Relaxed structures from a DFT study of these cases:
- solid Ba(C9H23N3)(C2H12B2N)2 (C9H23N3 has SMILES CN(C)CCN(C)CCN(C)C, C2H12B2N has SMILES [BH3-][N+]([BH3-])(C)C); molecular crystal, 4 formula units per primitive cell
- gaseous Ba(C9H23N3)(C2H12B2N)2 (C9H23N3 has SMILES CN(C)CCN(C)CCN(C)C, C2H12B2N has SMILES [BH3-][N+]([BH3-])(C)C); 4 formula units per primitive cell

They can include metastable forms, forms that only their symmetry keeps from distorting, and reference structures, such as a clean host or a free molecule. Many lattices were held, and may come from another functional.

The crystal (Ba(C9H23N3)(C2H12B2N)2), relaxed in rev-vdW-DF2 with the lattice free:
{"group": "P2_1/c", "cell": {"a": 9.289, "b": 18.646, "c": 16.299, "beta": 118.07}, "sites": [["B", "4e", 0.1537, 0.1845, 0.4152], ["B", "4e", 0.1998, 0.1469, 0.5821], ["B", "4e", 0.3321, 0.0701, 0.135], ["B", "4e", 0.4948, 0.6586, 0.2268], ["Ba", "4e", 0.4157, 0.2195, 0.0743], ["C", "4e", 0.071, 0.6337, 0.0607], ["C", "4e", 0.1484, 0.0557, 0.4576], ["C", "4e", 0.1512, 0.7236, 0.8405], ["C", "4e", 0.1856, 0.7323, 0.4265], ["C", "4e", 0.2138, 0.0877, 0.8887], ["C", "4e", 0.2175, 0.6157, 0.3711], ["C", "4e", 0.2721, 0.6661, 0.7542], ["C", "4e", 0.2985, 0.0752, 0.2787], ["C", "4e", 0.3087, 0.1866, 0.8327], ["C", "4e", 0.3367, 0.6233, 0.9071], ["C", "4e", 0.3479, 0.6405, 0.5359], ["C", "4e", 0.4538, 0.5253, 0.2095], ["C", "4e", 0.4981, 0.095, 0.9286], ["H", "4e", 0.0546, 0.6839, 0.8297], ["H", "4e", 0.0669, 0.7136, 0.4202], ["H", "4e", 0.0764, 0.1701, 0.3324], ["H", "4e", 0.081, 0.0423, 0.383], ["H", "4e", 0.1013, 0.7419, 0.2782], ["H", "4e", 0.1037, 0.6895, 0.056], ["H", "4e", 0.1062, 0.1189, 0.8787], ["H", "4e", 0.1064, 0.5996, 0.0178], ["H", "4e", 0.1071, 0.5944, 0.3728], ["H", "4e", 0.1166, 0.0173, 0.4978], ["H", "4e", 0.1184, 0.2455, 0.4296], ["H", "4e", 0.137, 0.6167, 0.1338], ["H", "4e", 0.1578, 0.1032, 0.623], ["H", "4e", 0.1635, 0.2083, 0.5938], ["H", "4e", 0.173, 0.6257, 0.7211], ["H", "4e", 0.1811, 0.6374, 0.3014], ["H", "4e", 0.1815, 0.0569, 0.8237], ["H", "4e", 0.1928, 0.2132, 0.8162], ["H", "4e", 0.2072, 0.1179, 0.2475], ["H", "4e", 0.2266, 0.117, 0.0987], ["H", "4e", 0.2332, 0.5847, 0.8797], ["H", "4e", 0.2377, 0.0225, 0.2587], ["H", "4e", 0.2401, 0.7137, 0.709], ["H", "4e", 0.2417, 0.7332, 0.9888], ["H", "4e", 0.2442, 0.0498, 0.9463], ["H", "4e", 0.2486, 0.6069, 0.5355], ["H", "4e", 0.2683, 0.0107, 0.1162], ["H", "4e", 0.2801, 0.0524, 0.4808], ["H", "4e", 0.2958, 0.1581, 0.7699], ["H", "4e", 0.3009, 0.179, 0.4403], ["H", "4e", 0.3026, 0.5712, 0.3827], ["H", "4e", 0.3482, 0.142, 0.6098], ["H", "4e", 0.3583, 0.0815, 0.3548], ["H", "4e", 0.3615, 0.5292, 0.2334], ["H", "4e", 0.3639, 0.6385, 0.9783], ["H", "4e", 0.3677, 0.6851, 0.5844], ["H", "4e", 0.3852, 0.6426, 0.7599], ["H", "4e", 0.3892, 0.6626, 0.2524], ["H", "4e", 0.3938, 0.5324, 0.1334], ["H", "4e", 0.399, 0.2044, 0.2344], ["H", "4e", 0.4013, 0.2287, 0.8508], ["H", "4e", 0.4318, 0.6663, 0.1421], ["H", "4e", 0.4361, 0.0748, 0.1083], ["H", "4e", 0.4448, 0.5965, 0.9104], ["H", "4e", 0.4806, 0.0671, 0.8644], ["H", "4e", 0.4863, 0.5529, 0.5204], ["H", "4e", 0.4893, 0.5282, 0.7727], ["N", "4e", 0.1075, 0.1296, 0.4735], ["N", "4e", 0.2972, 0.6713, 0.4426], ["N", "4e", 0.2975, 0.687, 0.8471], ["N", "4e", 0.3511, 0.1366, 0.9108], ["N", "4e", 0.421, 0.0818, 0.2449]]}

A free molecule (4 B, 1 Ba, 13 C, 47 H and 5 N atoms), relaxed in rev-vdW-DF2:
70
pbc="F F F"
H 1.401 4.788 -2.4
H 0.793 3.283 -3.159
H 2.535 3.69 -3.274
H 3.217 3.07 0.263
H 2.792 4.665 -0.431
H 3.93 3.567 -1.303
H -3.361 -2.934 -3.557
H -2.299 -1.534 -3.913
H -4.073 -1.299 -3.838
H -5.212 -1.422 -1.708
H -4.278 -1.767 -0.219
H -4.505 -3.061 -1.435
H -2.846 1.992 1.061
H -1.386 2.844 1.636
H -2.71 2.453 2.79
H -3.076 0.033 3.39
H -2.072 -1.209 2.572
H -3.233 -0.259 1.622
H 1.755 -4.391 0.075
H 0.335 -3.725 -0.809
H 0.431 -3.553 0.95
H 2.892 -1.297 -1.626
H 1.661 -2.43 -2.261
H 3.162 -3.072 -1.523
H 2.972 0.597 3.331
H 1.942 1.694 2.342
H 3.103 0.64 1.538
H -1.073 1.045 4.238
H 0.028 1.862 3.11
H 3.337 -1.194 0.599
H 3.336 -2.908 1.065
H 0.966 -0.164 4.359
H -0.147 -1.19 3.434
H 1.258 -2.433 2.491
H 2.792 -1.746 3.058
H 0.365 4.265 -0.174
H 3.278 1.45 -2.407
H -3.889 0.613 -2.24
H -2.053 -3.566 -1.52
H 0.796 2.452 0.582
H -0.372 2.621 -1.069
H 2.438 0.868 -0.675
H 1.323 0.985 -2.369
H -2.831 0.258 -0.567
H -1.892 0.368 -2.365
H -1.799 -2.117 -0.148
H -0.856 -2.005 -1.947
C 1.641 3.74 -2.633
C 3.03 3.617 -0.67
C -3.222 -1.851 -3.411
C -4.358 -1.979 -1.293
C -2.146 2.096 1.902
C -2.522 -0.212 2.458
C 1.026 -3.553 0.026
C 2.399 -2.266 -1.462
C 2.403 0.699 2.381
C -0.536 0.93 3.269
C 2.682 -2.019 0.92
C 0.425 -0.249 3.39
C 2.025 -1.678 2.254
N 1.884 2.989 -1.374
N -3.105 -1.549 -1.962
N -1.498 0.799 2.163
N 1.713 -2.267 -0.161
N 1.379 -0.351 2.269
B 0.584 3.096 -0.451
B 2.26 1.48 -1.734
B -2.923 0.03 -1.777
B -1.881 -2.367 -1.358
Ba -0.134 0.04 -0.315
